Relaxed point defects in Sb3K7Cs2 (P-3m1)

Each is one defect in a periodic cell, named by the atoms that it adds and removes. Nearby atoms may have rearranged, and its site needn't be the most stable one. Unless it was free, the lattice is the bulk crystal's, which may come from another functional.

One Cs vacancy (Cs7K28Sb12, charge -1), relaxed in r2SCAN:
47
Lattice="12.1278 0 0 6.0639 10.503 0 0 0 14.8653" pbc="T T T"
Sb 6.077 0.007 0.029
K 2.814 1.883 1.341
K 12.137 6.746 1.346
K 6.059 7.006 1.27
K 9.335 1.883 1.352
Cs 6.078 3.524 2.527
Cs 9.082 8.737 2.534
Cs 15.179 8.759 2.539
K 12.135 0.316 3.626
K 9.378 5.096 3.632
K 14.898 5.097 3.627
K 6.066 0.005 3.688
Sb 6.065 7 4.966
Sb 3.1 1.723 5.063
Sb 9.054 1.717 5.067
Sb 12.133 7.069 5.062
K 12.127 3.499 5.985
K 6.057 3.534 6.236
K 9.058 8.725 6.249
K 15.194 8.727 6.243
K 12.125 0.046 7.338
K 9.14 5.213 7.344
K 15.11 5.224 7.348
K 12.14 10.502 7.325
K 6.064 6.995 8.618
K 3.037 1.738 8.658
K 9.094 1.743 8.66
K 12.123 7.006 8.658
Sb 12.127 3.499 9.823
Sb 6.061 3.493 9.865
Sb 9.085 8.743 9.871
Sb 15.149 8.742 9.867
K 9.088 5.248 11.059
K 15.154 5.244 11.051
K 12.116 10.496 11.086
K 18.18 10.495 11.052
Cs 2.985 1.766 12.404
Cs 9.135 1.774 12.408
Cs 6.062 7 12.387
Cs 12.133 6.953 12.406
K 6.066 3.463 13.642
K 9.142 8.77 13.645
K 15.133 8.773 13.645
K 12.134 3.505 13.96
Sb 3.08 5.28 14.803
Sb 9.051 5.284 14.809
Sb 6.075 10.45 14.81

One K vacancy (Cs8K27Sb12, charge -1), relaxed in r2SCAN:
47
Lattice="12.1278 0 0 6.0639 10.503 0 0 0 14.8653" pbc="T T T"
Sb 6.064 0.001 0.078
K 6.065 7 1.136
K 2.937 1.813 1.28
K 9.192 1.806 1.279
K 12.127 6.891 1.279
Cs 6.066 3.435 2.535
Cs 9.163 8.8 2.534
Cs 15.103 8.784 2.53
Cs 12.126 3.496 3.318
K 6.078 0 3.742
K 3.145 5.317 3.69
K 8.99 5.328 3.678
K 6.069 10.367 3.677
Sb 6.073 7.003 4.796
Sb 3.108 1.713 5.024
Sb 9.04 1.714 5.017
Sb 12.136 7.084 5.007
K 6.064 3.707 6.375
K 8.918 8.646 6.375
K 15.337 8.646 6.376
K 12.139 1.108 7.047
K 10.079 4.681 7.043
K 14.212 4.693 7.076
K 6.072 0.012 7.17
K 6.069 7 8.465
K 3.192 1.643 8.701
K 8.943 1.654 8.701
K 12.117 7.195 8.711
Sb 12.119 3.49 9.863
Sb 6.054 3.445 9.963
Sb 9.117 8.764 9.96
Sb 15.106 8.767 9.96
K 3.056 5.262 10.898
K 9.055 5.259 10.879
K 6.045 10.462 10.893
K 12.112 10.491 11.206
Cs 6.068 7.001 12.296
Cs 2.909 1.815 12.387
Cs 9.211 1.82 12.386
Cs 12.128 6.856 12.371
K 6.064 3.473 13.648
K 9.13 8.764 13.649
K 15.135 8.765 13.648
K 12.127 3.5 13.951
Sb 3.045 5.26 14.856
Sb 9.086 5.263 14.857
Sb 6.067 10.488 14.859

One interstitial Sb atom (Cs8K28Sb13, charge +1, atomic moments summing to 0.9 μB), loosely relaxed in r2SCAN:
49
Lattice="12.1278 0 0 6.0639 10.503 0 0 0 14.8653" pbc="T T T"
Sb 3.07 5.223 0.044
Sb 9.141 5.238 0.032
Sb 12.17 10.478 0.026
Sb 7.044 10.268 0.981
K 8.96 1.894 1.201
K 6.22 6.853 1.338
K 12.274 6.908 1.253
K 3.577 1.904 1.545
Cs 15.421 8.898 2.271
Cs 12.323 3.279 2.489
Cs 6.297 3.639 2.891
Cs 9.47 8.612 2.862
K 9.394 5.168 3.818
K 15.207 5.374 3.804
K 12.362 10.488 3.835
K 6.248 10.401 4.218
Sb 9.249 1.728 4.984
Sb 6.254 6.913 5.077
Sb 12.257 7.039 5.062
Sb 3.172 1.797 5.163
K 12.189 3.614 6.231
K 15.289 8.675 6.16
K 6.109 3.463 6.406
K 9.128 8.85 6.438
K 9.057 5.422 7.45
K 12.291 10.402 7.44
K 12.03 0.286 7.479
K 3.078 5.147 7.515
K 9.04 1.864 8.538
K 12.174 6.975 8.558
K 5.996 7.052 8.661
K 3.077 1.714 8.797
Sb 12.067 3.511 9.849
Sb 15.041 8.776 9.778
Sb 6.002 3.544 9.901
Sb 9.035 8.701 9.986
K 12.03 0.02 10.741
K 5.858 0.028 11.099
K 8.909 5.256 11.106
K 3.045 5.136 11.167
Cs 8.778 1.805 12.106
Cs 11.952 6.853 12.076
Cs 6.002 7.144 12.428
Cs 2.814 1.584 12.685
K 14.727 8.542 13.391
K 12.028 3.604 13.568
K 6.001 3.546 13.689
K 9.322 8.6 13.768
Sb 11.213 0.185 13.987

One interstitial Sb atom (Cs8K28Sb13, charge -1), loosely relaxed in r2SCAN:
49
Lattice="12.1278 0 0 6.0639 10.503 0 0 0 14.8653" pbc="T T T"
Sb 3.032 5.253 0.003
Sb 7.049 9.971 0.82
K 8.733 1.966 1.1
K 12.283 6.911 1.207
K 3.397 1.763 1.517
K 6.251 6.709 1.503
Cs 12.111 3.007 2.058
Cs 15.576 9.01 2.077
Cs 9.415 8.554 2.759
Cs 6.104 3.49 2.988
K 9.371 5.111 3.741
K 15.054 5.317 3.699
K 12.364 10.354 3.734
K 6.302 10.385 4.084
Sb 9.201 1.702 4.932
Sb 12.185 6.971 4.998
Sb 3.21 1.728 5.189
Sb 6.18 6.886 5.177
K 12.216 3.489 6.063
K 15.213 8.683 6.059
K 6.063 3.505 6.437
K 9.127 8.736 6.358
K 6.067 0.007 7.423
K 9.1 5.251 7.429
K 15.153 5.254 7.436
K 6.066 10.5 7.431
K 12.122 7.014 8.43
K 9.066 1.768 8.506
K 2.98 1.823 8.803
K 5.98 7.012 8.798
Sb 12.015 3.627 9.686
Sb 14.984 8.776 9.674
Sb 6.006 3.532 9.869
Sb 8.989 8.804 9.932
K 11.891 0.127 10.777
K 5.83 0.148 11.124
K 8.823 5.393 11.12
K 3.142 5.19 11.168
Cs 12.089 7.016 11.879
Cs 8.776 1.949 12.107
Cs 2.622 1.496 12.785
Cs 6.088 7.501 12.802
K 14.803 8.74 13.344
K 11.945 3.796 13.357
K 5.914 3.595 13.658
K 9.464 8.542 13.764
Sb 11.151 0.536 14.043
Sb 6.068 0.001 14.863
Sb 9.097 5.253 14.864

One interstitial Cs atom (Cs9K28Sb12, charge +1), loosely relaxed in r2SCAN:
49
Lattice="12.1278 0 0 6.0639 10.503 0 0 0 14.8653" pbc="T T T"
K 12.082 7.064 1.129
K 3.081 1.766 1.222
K 6.207 7.033 1.201
K 9.165 1.747 1.408
Cs 15.229 8.62 2.217
Cs 6.095 3.512 2.355
Cs 12.255 3.634 2.386
Cs 9.141 8.866 2.704
K 6.209 0.002 3.638
K 12.063 0.088 3.643
K 9.098 5.208 3.627
K 3.193 5.247 3.738
Sb 3.353 1.85 4.838
Sb 12.199 6.863 4.8
Sb 9.079 1.795 4.967
Sb 6.086 7.146 4.984
K 14.934 8.554 5.852
K 12.488 3.536 6.131
K 6.141 3.619 6.164
K 9.374 7.84 6.351
Cs 7.482 10.487 7.047
K 5.846 0.023 7.229
K 9.419 4.465 7.391
K 10.416 0.138 7.558
K 3.457 5.562 7.601
K 12.214 6.925 8.588
K 6.33 7.139 8.624
K 3.219 2.12 8.879
K 8.622 1.844 9.34
Sb 12.033 3.373 9.765
Sb 5.984 3.795 9.91
Sb 15.081 8.654 9.881
Sb 9.292 8.835 9.916
K 0.007 0.002 11.055
K 6.092 0.05 11.119
K 9.137 5.344 11.069
K 15.058 5.248 11.21
Cs 6.065 7.023 12.321
Cs 12.082 7.109 12.304
Cs 3.046 1.617 12.481
Cs 9.216 1.821 12.797
K 15.179 8.75 13.508
K 6.059 3.553 13.556
K 12.239 3.586 13.55
K 9.104 8.71 13.742
Sb 0.032 0.038 14.844
Sb 6.123 0.035 14.811
Sb 9.152 5.232 14.822
Sb 3.087 5.288 14.853

One interstitial K atom (Cs8K29Sb12, charge +1), loosely relaxed in r2SCAN:
49
Lattice="12.1278 0 0 6.0639 10.503 0 0 0 14.8653" pbc="T T T"
Sb 3.079 5.295 -0.001
K 3.053 1.764 1.213
K 6.189 7.024 1.216
K 12.076 7.081 1.16
K 9.168 1.76 1.376
Cs 15.235 8.649 2.263
Cs 6.067 3.473 2.395
Cs 12.263 3.65 2.418
Cs 9.087 8.87 2.684
K 12.235 10.486 3.65
K 12.062 0.126 3.685
K 9.094 5.19 3.658
K 3.181 5.278 3.766
Sb 12.214 6.861 4.819
Sb 3.268 1.828 4.868
Sb 9.05 1.787 5.072
Sb 6.058 7.23 5.06
K 14.869 8.674 5.918
K 12.409 3.509 6.161
K 6.106 3.638 6.184
K 9.348 7.825 6.299
K 7.779 10.424 7.056
K 5.81 0.059 7.25
K 9.375 4.494 7.506
K 16.83 10.499 7.511
K 3.372 5.646 7.565
K 12.191 6.948 8.593
K 6.32 7.084 8.663
K 3.165 2.175 8.807
K 8.67 1.705 9.109
Sb 12.044 3.398 9.801
Sb 6.028 3.713 9.908
Sb 15.107 8.665 9.863
Sb 9.243 8.859 9.851
K 0.01 0.013 11.056
K 6.093 0.047 11.101
K 9.115 5.325 11.11
K 15.085 5.239 11.205
Cs 6.035 7.029 12.336
Cs 12.096 7.089 12.314
Cs 3.059 1.624 12.422
Cs 9.187 1.835 12.682
K 15.166 8.782 13.533
K 6.058 3.549 13.574
K 12.227 3.56 13.58
K 9.094 8.716 13.727
Sb 0.021 0.023 14.848
Sb 6.108 0.047 14.822
Sb 9.139 5.237 14.85

Sb in place of one Cs atom (Cs7K28Sb13, charge +2), relaxed in r2SCAN:
48
Lattice="12.1278 0 0 6.0639 10.503 0 0 0 14.8653" pbc="T T T"
Sb 12.07 10.401 0.015
Sb 12.06 0.394 0.294
K 3.206 1.81 1.334
K 8.743 1.755 1.306
K 12.142 6.701 1.277
K 6.084 7.038 1.299
Sb 12.004 2.675 1.912
Cs 15.107 8.644 2.702
Cs 6.018 3.739 2.825
Cs 9.209 8.657 2.753
K 9.554 4.992 3.451
K 14.649 4.971 3.467
K 6.084 0.029 3.716
K 6.116 10.452 4.016
Sb 6.117 6.921 4.948
Sb 9.135 1.708 4.985
Sb 3.091 1.715 5.06
Sb 12.132 7.099 5.089
K 12.149 3.44 5.777
K 15.325 8.675 6.342
K 6.081 3.504 6.401
K 8.949 8.757 6.386
K 9.278 5.242 7.026
K 15.018 5.143 7.137
K 12.133 10.171 7.383
K 12.1 0.369 7.692
K 6.081 7.029 8.537
K 9.005 1.822 8.648
K 3.126 1.769 8.687
K 12.146 6.894 8.691
Sb 12.137 3.442 9.767
Sb 15.175 8.836 9.926
Sb 6.053 3.537 9.973
Sb 9.078 8.817 9.977
K 9.178 5.292 10.878
K 15.075 5.314 10.921
K 6.08 0.112 11.082
K 6.064 10.489 11.153
Cs 6.07 6.766 12.199
Cs 12.101 7.246 12.339
Cs 3.06 1.883 12.355
Cs 9.13 1.907 12.358
K 12.181 3.78 13.484
K 9.099 8.805 13.73
K 15.121 8.814 13.671
K 6.057 3.396 13.762
Sb 9.069 5.242 14.776
Sb 3.127 5.32 14.77

Sb in place of one Cs atom (Cs7K28Sb13, charge -2), relaxed in r2SCAN:
48
Lattice="12.1278 0 0 6.0639 10.503 0 0 0 14.8653" pbc="T T T"
Sb 15.119 5.187 0.026
K 6.009 6.926 1.133
K 9.133 1.837 1.224
K 2.372 1.869 1.783
K 11.944 5.979 1.788
Cs 9.37 8.722 2.169
Cs 5.851 3.53 2.42
Cs 14.73 8.481 2.367
K 17.891 10.082 3.075
Sb 11.586 2.849 3.454
K 6.148 0.141 3.728
K 9.114 5.208 3.666
K 14.739 4.98 3.849
Sb 9.2 1.775 4.82
Sb 6.074 6.973 4.912
Sb 12.125 7.438 5.148
Sb 3.538 1.85 5.263
K 9.024 8.901 6.045
K 6.424 3.529 6.242
K 12.402 0.87 6.293
K 15.274 8.795 6.259
K 12.27 4.194 6.368
K 3.65 5.119 7.432
K 9.166 5.68 7.504
K 11.898 10.398 7.495
K 9.201 1.75 8.533
K 6.122 7.421 8.511
K 3.068 1.761 8.81
K 12.345 7.072 8.79
Sb 6.129 3.561 9.822
Sb 9.226 8.708 9.773
Sb 12.148 3.539 9.871
Sb 15.199 8.796 9.897
K 6.199 10.498 10.748
K 9.111 5.245 11.063
K 15.131 5.232 11.101
K 6.096 0.014 11.16
Cs 6.031 6.966 12.239
Cs 9.367 1.744 12.255
Cs 2.86 1.828 12.708
Cs 12.111 6.732 12.714
K 9.134 8.743 13.392
K 6.103 3.416 13.558
K 15.1 8.75 13.561
Sb 6.081 10.225 14.467
K 11.963 3.277 14.555
Sb 8.935 5.311 14.701
Sb 6.059 0.015 14.851

Sb in place of one Cs atom (Cs7K28Sb13, charge +1, atomic moments summing to 0.4 μB), loosely relaxed in r2SCAN:
48
Lattice="12.1278 0 0 6.0639 10.503 0 0 0 14.8653" pbc="T T T"
Sb 11.911 10.36 0.019
Sb 11.91 0.39 0.09
Sb 9.455 4.786 0.063
K 2.985 1.812 1.241
K 12.186 6.906 1.232
Sb 11.443 3 1.295
K 6.161 7.076 1.428
K 8.542 1.407 1.628
Cs 5.78 3.718 2.922
Cs 15.194 8.397 2.897
Cs 9.196 8.739 2.907
K 13.938 4.548 3.191
K 9.466 4.87 3.655
K 12.063 0.372 3.786
K 6.057 0.02 3.872
Sb 6.184 7.032 5.037
Sb 3.077 1.738 5.08
Sb 12.12 7.072 5.097
Sb 8.991 1.663 5.234
K 12.085 3.462 6.173
K 15.245 8.814 6.443
K 6.152 3.406 6.476
K 3.14 5.279 6.511
K 9.017 8.879 6.451
K 9.156 5.411 7.11
K 12.034 0.194 7.509
K 12.166 10.283 7.518
K 3.082 1.851 8.619
K 12.261 6.864 8.617
K 6.105 7.017 8.62
K 9.072 1.85 8.769
Sb 12.155 3.444 9.798
Sb 6.123 3.521 10.038
Sb 9.177 8.779 10.001
Sb 15.228 8.831 9.978
K 3.069 5.294 10.669
K 9.194 5.25 10.941
K 0.103 0.023 11.065
K 6.248 0.113 11.128
Cs 3.278 1.757 12.231
Cs 5.95 6.924 12.209
Cs 12.188 7.241 12.206
Cs 9.299 1.818 12.378
K 12.679 3.868 13.24
K 9.049 8.775 13.668
K 15.09 8.833 13.74
K 6.167 3.398 13.803
Sb 3.343 5.422 14.826

Sb in place of one Cs atom (Cs7K28Sb13, charge -1, atomic moments summing to 0.5 μB), relaxed in r2SCAN:
48
Lattice="12.1278 0 0 6.0639 10.503 0 0 0 14.8653" pbc="T T T"
K 6.06 6.96 1.14
K 9.37 1.838 1.156
K 2.203 1.978 1.707
K 12.062 5.621 1.842
Cs 9.549 8.654 2.069
Cs 5.919 3.467 2.256
Cs 14.677 8.6 2.279
K 5.953 9.94 3.221
K 6.027 0.196 3.707
Sb 11.558 2.645 3.673
K 9.135 5.192 3.805
K 15.055 5.205 3.861
Sb 9.113 1.703 4.891
Sb 6.06 6.874 4.972
Sb 12.104 7.441 5.072
Sb 3.208 1.892 5.187
K 8.977 8.826 6.01
K 6.25 3.509 6.202
K 15.225 8.733 6.24
K 12.36 4.241 6.405
K 12.25 0.715 6.68
K 11.861 10.335 7.449
K 3.614 5.195 7.596
K 9.027 5.565 7.641
K 6.117 7.453 8.523
K 9.115 1.766 8.571
K 3.048 1.777 8.825
K 12.27 7.059 8.819
Sb 6.127 3.591 9.814
Sb 9.198 8.739 9.762
Sb 12.113 3.537 9.878
Sb 15.177 8.787 9.865
K 0.115 0.054 10.839
K 6.055 0.014 11.071
K 15.045 5.237 11.141
K 9.201 5.272 11.149
Cs 9.156 1.661 12.231
Cs 6.021 6.977 12.177
Cs 3.097 1.771 12.771
Cs 12.152 7.037 12.899
K 9.037 8.738 13.377
K 6.168 3.519 13.492
K 15.238 8.76 13.55
K 12.062 3.394 13.709
Sb 6.106 10.316 14.515
Sb 9.033 5.297 14.739
Sb 6.133 0.11 14.78
Sb 3.047 5.217 14.847

Sb in place of one Cs atom (Cs7K28Sb13, charge -3, atomic moments summing to 0.5 μB), relaxed in r2SCAN:
48
Lattice="12.1278 0 0 6.0639 10.503 0 0 0 14.8653" pbc="T T T"
Sb 12.144 10.497 0.019
K 6.1 6.997 1.133
K 2.718 1.902 1.388
K 12.15 6.647 1.44
K 9.419 1.887 1.486
Cs 6.067 3.541 2.517
Sb 12.142 3.49 2.537
Cs 15.172 8.729 2.537
Cs 9.08 8.715 2.572
K 14.853 5.101 3.548
K 12.112 0.323 3.56
K 9.429 5.071 3.629
K 6.052 0.018 3.72
Sb 6.071 7.017 4.903
Sb 3.128 1.69 5.175
Sb 12.116 7.254 5.243
Sb 8.856 1.645 5.26
K 12.053 3.506 5.807
K 6.027 3.589 6.273
K 9.035 8.735 6.317
K 15.215 8.73 6.28
K 6.104 0.021 7.268
K 12.091 0.3 7.269
K 9.291 5.104 7.307
K 14.832 5.156 7.31
K 6.062 7.001 8.524
K 3.106 1.713 8.705
K 9.018 1.71 8.771
K 12.093 7.105 8.754
Sb 12.123 3.498 9.741
Sb 6.065 3.494 9.887
Sb 15.154 8.736 9.882
Sb 9.099 8.752 9.899
K 3.047 5.232 11.03
K 9.083 5.235 11.031
K 6.059 10.485 11.008
K 12.144 10.495 11.112
Cs 6.068 7 12.25
Cs 2.964 1.765 12.489
Cs 12.145 6.877 12.514
Cs 9.233 1.776 12.556
K 6.107 3.477 13.601
K 9.133 8.727 13.642
K 15.15 8.745 13.6
K 12.218 3.489 14.127
Sb 3.247 5.339 14.621
Sb 6.073 10.296 14.604
Sb 8.995 5.302 14.694

Sb in place of one K atom (Cs8K27Sb13, charge +2), loosely relaxed in r2SCAN:
48
Lattice="12.1278 0 0 6.0639 10.503 0 0 0 14.8653" pbc="T T T"
Sb 12.07 10.497 0.107
K 5.999 6.943 1.121
K 2.912 1.81 1.277
K 9.053 1.765 1.25
K 12.11 6.943 1.282
Cs 8.908 8.723 2.385
Cs 15.231 8.763 2.362
Cs 6.018 3.482 2.458
Cs 11.976 3.475 2.744
K 8.994 5.214 3.705
K 15.193 5.331 3.74
K 12.007 0.04 3.794
K 12.121 10.382 3.802
Sb 6.093 7.062 4.924
Sb 8.882 1.676 5.009
Sb 12.212 6.578 5.205
Sb 2.685 2.125 5.252
K 6.048 3.617 6.28
Sb 12.402 3.586 6.287
K 9.064 8.686 6.337
K 15.219 8.729 6.256
K 9.366 4.972 7.191
K 12.09 0.234 7.326
K 3.123 5.351 7.494
K 6.223 0.102 7.714
K 6.193 7.049 8.541
K 9.118 1.738 8.617
K 3.144 1.748 8.705
K 12.156 7.094 8.688
Sb 12.272 3.549 9.224
Sb 6.105 3.488 9.884
Sb 9.158 8.806 9.905
Sb 15.168 8.779 9.86
K 9.097 5.284 10.958
K 6.079 10.484 11.028
K 3.101 5.284 11.09
K 12.128 10.499 11.223
Cs 6.121 7.014 12.26
Cs 3.065 1.73 12.438
Cs 9.02 1.735 12.433
Cs 12.115 7.032 12.431
K 6.046 3.548 13.623
K 9.075 8.748 13.614
K 15.188 8.724 13.568
K 12.098 3.494 13.896
Sb 15.095 5.234 14.836
Sb 9.085 5.254 14.836
Sb 12.105 0.009 14.851

Sb in place of one K atom (Cs8K27Sb13, charge +4), loosely relaxed in r2SCAN:
48
Lattice="12.1278 0 0 6.0639 10.503 0 0 0 14.8653" pbc="T T T"
Sb 12.104 10.501 0.078
K 3.053 1.797 1.209
K 12.171 7.017 1.208
K 9.054 1.738 1.253
K 5.846 6.875 1.254
Cs 12.167 3.545 2.554
Cs 6.029 3.324 2.738
Cs 9.194 8.807 2.651
Cs 15 8.801 2.74
K 12.131 0.102 3.737
K 9.186 5.203 3.788
K 15.109 5.216 3.767
K 12.114 10.479 3.882
Sb 6.087 7.019 4.79
Sb 3.016 1.752 5.044
Sb 9.129 1.759 5.034
Sb 12.143 6.975 5.042
K 12.132 3.502 6.165
K 6.083 3.459 6.307
K 9.146 8.758 6.278
K 15.121 8.789 6.31
K 3.163 5.333 7.334
K 6.088 10.344 7.3
K 8.956 5.342 7.364
K 6.054 0.014 7.458
K 6.059 7.014 8.491
K 3.072 1.723 8.68
K 9.068 1.709 8.651
K 12.131 7.053 8.672
Sb 6.061 3.546 9.858
Sb 9.048 8.725 9.869
Sb 15.199 8.714 9.859
Sb 12.101 3.487 10.679
K 18.186 10.496 11.03
K 3.036 5.248 11.086
K 9.081 5.266 11.054
K 12.101 10.487 11.093
Cs 6.025 6.994 12.049
Cs 3.135 1.741 12.314
Cs 8.932 1.664 12.254
Cs 12.18 7.09 12.303
K 6.082 3.405 13.592
Sb 12.111 3.489 13.608
K 9.184 8.793 13.553
K 15.075 8.827 13.597
Sb 12.105 0.7 14.609
Sb 9.696 4.884 14.578
Sb 14.938 5.138 14.718

Sb in place of one K atom (Cs8K27Sb13, charge -2), relaxed in r2SCAN:
48
Lattice="12.1278 0 0 6.0639 10.503 0 0 0 14.8653" pbc="T T T"
Sb 12.112 0.206 0.015
Sb 9.096 5.443 0.012
K 3.063 1.93 1.101
K 9.034 1.908 1.086
K 6.02 7.214 1.266
K 12.118 7.59 1.412
Cs 12.106 4.113 2.033
Cs 6.074 3.701 2.486
Cs 8.752 9.109 3.183
Cs 15.56 9.153 3.257
K 12.108 1.062 3.642
K 6.04 0.229 3.673
K 15.035 5.429 3.693
K 9.164 5.416 3.765
Sb 8.92 2.123 4.832
Sb 3.143 2.166 4.832
Sb 5.988 6.544 4.934
Sb 12.144 7.278 4.995
Sb 6.18 9.21 5.878
K 12.113 3.789 6.08
K 6.035 3.441 6.282
K 15.205 7.887 6.697
K 9.151 7.835 6.752
K 12.253 10.498 7.4
K 10.25 0.67 7.814
K 2.05 0.677 7.853
K 3.149 4.103 7.913
K 8.948 3.99 7.978
K 6.089 7.1 8.657
K 12.137 6.89 8.78
Sb 12.125 3.409 9.781
Sb 6.036 3.621 10
Sb 15.016 8.72 10.138
Sb 9.211 8.69 10.203
K 6.067 10.416 11.049
K 6.045 0.057 11.069
K 15.086 5.393 11.237
K 9.148 5.384 11.262
Cs 3.092 1.779 11.92
Cs 9.036 1.758 11.885
Cs 6.055 7.068 12.405
Cs 12.11 7.236 12.604
K 12.121 3.503 13.416
K 6.066 3.597 13.666
K 9.062 8.954 13.92
K 15.164 8.959 13.896
Sb 6.048 0.242 14.79
Sb 15.125 5.432 14.829

Sb in place of one K atom (Cs8K27Sb13, charge +1, atomic moments summing to 0.4 μB), loosely relaxed in r2SCAN:
48
Lattice="12.1278 0 0 6.0639 10.503 0 0 0 14.8653" pbc="T T T"
Sb 15.129 5.261 0.001
Sb 12.024 10.487 0.111
K 12.064 6.841 1.221
K 5.96 6.997 1.172
K 9.037 1.75 1.265
K 2.833 1.868 1.26
Cs 14.975 8.717 2.416
Cs 9.025 8.786 2.362
Cs 5.938 3.464 2.47
Cs 11.883 3.421 3.152
K 8.873 5.311 3.593
K 18.035 10.363 3.602
K 15.139 5.327 3.845
K 12.015 10.473 3.865
Sb 6.034 7.035 4.922
Sb 8.851 1.63 4.96
Sb 12.102 6.859 5.025
Sb 2.833 1.931 5.156
K 15.168 8.753 6.233
K 6.106 3.56 6.28
K 9.008 8.656 6.316
Sb 12.93 3.844 6.529
K 9.708 4.656 6.934
K 11.952 0.576 7.057
K 3.553 5.54 7.729
K 12.124 10.437 7.678
K 6.429 7.174 8.52
K 12.213 6.988 8.606
K 8.957 1.668 8.654
K 3.138 1.765 8.69
Sb 12.232 3.454 9.51
Sb 6.071 3.517 9.912
Sb 15.157 8.726 9.872
Sb 9.274 8.836 9.917
K 9.083 5.302 10.848
K 6.08 10.412 10.913
K 15.133 5.223 11.202
K 6.127 0.058 11.273
Cs 6.045 6.942 12.298
Cs 12.076 7.032 12.347
Cs 2.975 1.686 12.405
Cs 9.196 1.843 12.405
K 6.026 3.473 13.633
K 9.045 8.724 13.578
K 15.144 8.769 13.586
K 12.104 3.526 14.023
Sb 12.089 0.001 14.797
Sb 9.027 5.249 14.802

Sb in place of one K atom (Cs8K27Sb13, charge -1, atomic moments summing to 0.4 μB), relaxed in r2SCAN:
48
Lattice="12.1278 0 0 6.0639 10.503 0 0 0 14.8653" pbc="T T T"
Sb 12.105 0.187 0.005
Sb 15.149 5.467 0.021
Sb 9.098 5.463 0.051
K 3.056 1.928 1.039
K 9.045 1.936 1.046
K 6.056 7.166 1.213
K 12.105 7.592 1.4
Cs 12.143 4.153 2.018
Cs 6.046 3.624 2.474
Cs 8.763 9.074 3.039
Cs 15.491 9.087 3.025
K 12.131 1.082 3.536
K 6.037 0.163 3.724
K 9.174 5.356 3.774
K 15.036 5.377 3.754
Sb 8.96 2.023 4.904
Sb 3.152 2.076 4.875
Sb 5.993 6.561 4.969
Sb 12.135 7.218 4.967
Sb 6.14 9.231 5.788
K 12.118 3.75 6.106
K 6.042 3.413 6.349
K 9.198 7.968 6.715
K 15.129 7.952 6.676
K 12.299 10.496 7.448
K 2.004 0.706 7.909
K 10.28 0.688 7.936
K 8.975 4.028 8.045
K 3.135 4.123 7.973
K 6.069 7.139 8.644
K 12.119 6.863 8.791
Sb 12.127 3.405 9.801
Sb 6.044 3.651 9.998
Sb 15.011 8.731 10.12
Sb 9.194 8.698 10.172
K 6.036 0.067 11.062
K 6.062 10.438 11.133
K 9.154 5.405 11.315
K 15.076 5.423 11.28
Cs 3.098 1.803 11.885
Cs 9.014 1.774 11.891
Cs 6.056 7.062 12.377
Cs 12.115 7.27 12.622
K 12.121 3.507 13.419
K 6.061 3.603 13.66
K 9.062 8.973 13.874
K 15.179 8.972 13.86
Sb 6.058 0.248 14.824

Sb in place of one K atom (Cs8K27Sb13, charge -3, atomic moments summing to 0.4 μB), loosely relaxed in r2SCAN:
48
Lattice="12.1278 0 0 6.0639 10.503 0 0 0 14.8653" pbc="T T T"
Sb 12.095 0.215 0.028
Sb 9.101 5.438 0.025
K 3.048 1.941 1.121
K 9.036 1.916 1.124
K 6.024 7.203 1.268
K 12.14 7.576 1.349
Cs 12.089 4.108 2.078
Cs 6.079 3.713 2.484
Cs 8.755 9.065 3.177
Cs 15.566 9.099 3.169
K 12.092 1.03 3.636
K 6.041 0.233 3.656
K 14.98 5.446 3.653
K 9.166 5.387 3.958
Sb 8.88 2.035 4.818
Sb 3.122 2.186 4.794
Sb 5.931 6.536 4.892
Sb 12.205 7.379 4.926
Sb 6.212 9.182 5.877
K 11.986 3.868 6.151
K 6.023 3.439 6.271
K 15.237 7.875 6.705
K 9.233 7.888 6.795
K 12.282 10.487 7.356
K 10.257 0.619 7.802
K 2.063 0.693 7.829
K 3.139 4.111 7.906
K 8.923 3.898 7.984
K 6.267 7.016 8.599
K 11.961 6.817 8.701
Sb 12.199 3.362 9.867
Sb 5.995 3.576 10.027
Sb 15.013 8.71 10.147
Sb 9.208 8.792 10.263
K 6.084 10.432 11.031
K 6.072 0.108 11.074
K 9.149 5.437 11.181
K 15.073 5.378 11.237
Cs 9.057 1.804 11.939
Cs 3.115 1.782 12.017
Cs 6.062 7.094 12.383
Cs 12.104 7.245 12.557
K 12.134 3.521 13.457
K 6.047 3.621 13.645
K 9.069 8.978 13.909
K 15.169 8.969 13.878
Sb 6.054 0.266 14.792
Sb 15.111 5.444 14.836

Cs in place of one Sb atom (Cs9K28Sb11, charge +1, atomic moments summing to 0.4 μB), loosely relaxed in r2SCAN:
48
Lattice="12.1278 0 0 6.0639 10.503 0 0 0 14.8653" pbc="T T T"
Sb 3.036 5.25 0.046
Sb 9.051 5.251 0.059
Sb 6.055 10.441 0.073
K 3.026 1.734 1.228
K 9.088 1.729 1.24
K 12.11 6.995 1.221
K 6.073 6.976 1.429
Cs 6.054 3.503 2.512
Cs 15.19 8.7 2.503
Cs 12.124 3.509 2.572
Cs 9.059 8.753 2.599
K 12.151 10.484 3.447
K 12.106 0.018 3.766
K 3.027 5.227 3.813
K 9.104 5.233 3.761
Sb 3.088 1.708 4.91
Sb 9.029 1.716 4.934
Sb 12.141 7.036 4.909
Sb 6.065 7.009 5.087
K 12.063 3.421 6.065
K 6.047 3.551 6.177
K 15.17 8.749 6.173
K 9.073 8.714 6.255
K 6.101 0.084 6.731
K 8.854 5.331 7.337
K 3.32 5.449 7.401
K 6.047 10.185 7.351
K 12.028 7.412 8.431
K 3.214 1.48 8.473
K 9.006 1.671 8.535
K 6.11 6.99 8.847
Sb 5.915 3.491 9.823
Cs 12.675 3.991 9.768
Sb 15.089 8.597 9.847
Sb 9.061 8.712 9.952
K 12.144 10.495 10.852
K 5.983 10.291 11.14
K 8.788 5.351 11.181
K 3.358 5.405 11.376
Cs 3.132 1.563 12.373
Cs 8.955 1.704 12.431
Cs 12.045 7.181 12.415
Cs 6.12 7.101 12.783
K 6.02 3.468 13.663
K 9.103 8.746 13.747
K 15.115 8.747 13.662
K 12.108 3.454 13.97
Sb 12.112 10.495 14.792
